Relaxed crystal structures

NbMn2GaC2 (P63/mmc), relaxed in r2SCAN:
{"group": "P6_3/mmc", "cell": {"a": 3.024, "c": 17.34}, "sites": [["Nb", "2a", 0, 0, 0], ["Ga", "2b", 0, 0, 0.25], ["Mn", "4f", "1/3", "2/3", 0.1331], ["C", "4f", "1/3", "2/3", 0.5802]]}

NbMn4Ga2C3 (R-3m), relaxed in r2SCAN:
{"group": "R-3m", "cell": {"a": 2.983, "c": 44.582}, "sites": [["Nb", "3a", 0, 0, 0], ["C", "3b", 0, 0, 0.5], ["C", "6c", 0, 0, 0.3649], ["Mn", "6c", 0, 0, 0.281], ["Mn", "6c", 0, 0, 0.1896], ["Ga", "6c", 0, 0, 0.0982]]}

NbMn2AlC2 (P63/mmc), relaxed in r2SCAN:
{"group": "P6_3/mmc", "cell": {"a": 3.001, "c": 17.621}, "sites": [["Nb", "2a", 0, 0, 0], ["Al", "2b", 0, 0, 0.25], ["Mn", "4f", "1/3", "2/3", 0.1317], ["C", "4f", "1/3", "2/3", 0.5794]]}

NbCr2AlC2 (P63/mmc), relaxed in r2SCAN:
{"group": "P6_3/mmc", "cell": {"a": 3.029, "c": 17.886}, "sites": [["Nb", "2a", 0, 0, 0], ["Al", "2b", 0, 0, 0.25], ["Cr", "4f", "1/3", "2/3", 0.1311], ["C", "4f", "1/3", "2/3", 0.5781]]}

Nb2Mn4Ga3C3 (Cmcm), relaxed in r2SCAN:
{"group": "Cmcm", "cell": {"a": 9.026, "b": 5.213, "c": 12.659}, "sites": [["Nb", "8f", 0, 0.3336, 0.0999], ["Mn", "16h", 0.3328, 0.3333, 0.0843], ["Ga", "4c", 0, 0.7371, 0.25], ["Ga", "8g", 0.2012, 0.1318, 0.25], ["C", "4a", 0, 0, 0], ["C", "8e", 0.3333, 0, 0]]}

Nb2Mn4Al3C3 (Cmcm), relaxed in r2SCAN:
{"group": "Cmcm", "cell": {"a": 8.924, "b": 5.142, "c": 12.55}, "sites": [["Nb", "8f", 0, 0.3357, 0.1094], ["Mn", "16h", 0.3342, 0.3364, 0.0794], ["Al", "4c", 0, 0.8122, 0.25], ["Al", "8g", 0.2389, 0.0974, 0.25], ["C", "4a", 0, 0, 0], ["C", "8e", 0.3342, 0, 0]]}

Zr2Nb4Mn12Ga9C9 (C2/m), relaxed in PBEsol:
{"group": "C2/m", "cell": {"a": 15.223, "b": 8.824, "c": 6.347, "beta": 105.34}, "sites": [["Nb", "4i", 0.1346, 0, 0.2174], ["Nb", "4i", 0.4685, 0, 0.2224], ["Zr", "4i", 0.8033, 0, 0.2335], ["Mn", "8j", 0.1263, 0.3362, 0.1522], ["Mn", "8j", 0.4602, 0.3325, 0.1507], ["Mn", "8j", 0.7946, 0.3334, 0.151], ["Ga", "2c", 0, 0, 0.5], ["Ga", "4i", 0.3335, 0, 0.4967], ["Ga", "4f", 0.25, 0.25, 0.5], ["Ga", "8j", 0.0826, 0.2519, 0.4988], ["C", "2a", 0, 0, 0], ["C", "4i", 0.3359, 0, 0.0056], ["C", "4g", 0, 0.3324, 0], ["C", "8j", 0.3332, 0.3292, -0.0064]]}

Zr2Nb4Mn12Ga9C9 (C2/m), relaxed in r2SCAN:
{"group": "C2/m", "cell": {"a": 15.549, "b": 9.009, "c": 6.547, "beta": 105.21}, "sites": [["Nb", "4i", 0.1347, 0, 0.2077], ["Nb", "4i", 0.4668, 0, 0.2128], ["Zr", "4i", 0.8016, 0, 0.2311], ["Mn", "8j", 0.1267, 0.3342, 0.16], ["Mn", "8j", 0.4614, 0.3331, 0.1587], ["Mn", "8j", 0.7959, 0.3326, 0.1584], ["Ga", "2c", 0, 0, 0.5], ["Ga", "4i", 0.3333, 0, 0.4975], ["Ga", "4f", 0.25, 0.25, 0.5], ["Ga", "8j", 0.0826, 0.2512, 0.4986], ["C", "2a", 0, 0, 0], ["C", "4i", 0.3367, 0, 0.0035], ["C", "4g", 0, 0.3363, 0], ["C", "8j", 0.3332, 0.3319, -0.0051]]}

Nb2Mn4Ga3C3 (C2/m), relaxed in r2SCAN:
{"group": "C2/m", "cell": {"a": 5.15, "b": 8.931, "c": 6.519, "beta": 105}, "sites": [["Nb", "4i", 0.4043, 0, 0.2142], ["Mn", "8j", 0.3886, 0.334, 0.1611], ["Ga", "2c", 0, 0, 0.5], ["Ga", "4f", 0.25, 0.25, 0.5], ["C", "2a", 0, 0, 0], ["C", "4g", 0, 0.3348, 0]]}

Sc3Nb4FeC8 (R-3m), relaxed in PBEsol:
{"group": "R-3m", "cell": {"a": 6.282, "c": 15.429}, "sites": [["Fe", "3a", 0, 0, 0], ["Sc", "9e", 0.5, 0, 0], ["Nb", "3b", 0, 0, 0.5], ["Nb", "9d", 0.5, 0, 0.5], ["C", "6c", 0, 0, 0.2464], ["C", "18h", 0.5039, 0.4961, 0.2485]]}

Nb2Cr2Mn2Ga3C3 (C2/c), relaxed in r2SCAN:
{"group": "C2/c", "cell": {"a": 8.949, "b": 5.215, "c": 12.684, "beta": 89.96}, "sites": [["Nb", "8f", 0.0006, 0.3349, 0.1018], ["Mn", "8f", 0.3342, 0.332, 0.0842], ["Cr", "8f", 0.6652, 0.3355, 0.0814], ["Ga", "4e", 0, 0.7405, 0.25], ["Ga", "8f", 0.2032, 0.1304, 0.2501], ["C", "4a", 0, 0, 0], ["C", "8f", 0.3322, -0.0031, -0.0004]]}

NbCrMnGaC2 (P-6m2), relaxed in r2SCAN:
{"group": "P-6m2", "cell": {"a": 3.05, "c": 17.439}, "sites": [["Ga", "1a", 0, 0, 0], ["Ga", "1b", 0, 0, 0.5], ["Mn", "2h", "1/3", "2/3", 0.1158], ["C", "2i", "2/3", "1/3", 0.17], ["Nb", "2g", 0, 0, 0.2483], ["C", "2h", "1/3", "2/3", 0.3279], ["Cr", "2i", "2/3", "1/3", 0.3813]]}

NbCrMnGaC2 (P-6m2), relaxed in PBEsol:
{"group": "P-6m2", "cell": {"a": 2.99, "c": 17.243}, "sites": [["Ga", "1a", 0, 0, 0], ["Ga", "1b", 0, 0, 0.5], ["Mn", "2h", "1/3", "2/3", 0.1172], ["C", "2i", "2/3", "1/3", 0.1656], ["Nb", "2g", 0, 0, 0.2475], ["C", "2h", "1/3", "2/3", 0.328], ["Cr", "2i", "2/3", "1/3", 0.3821]]}
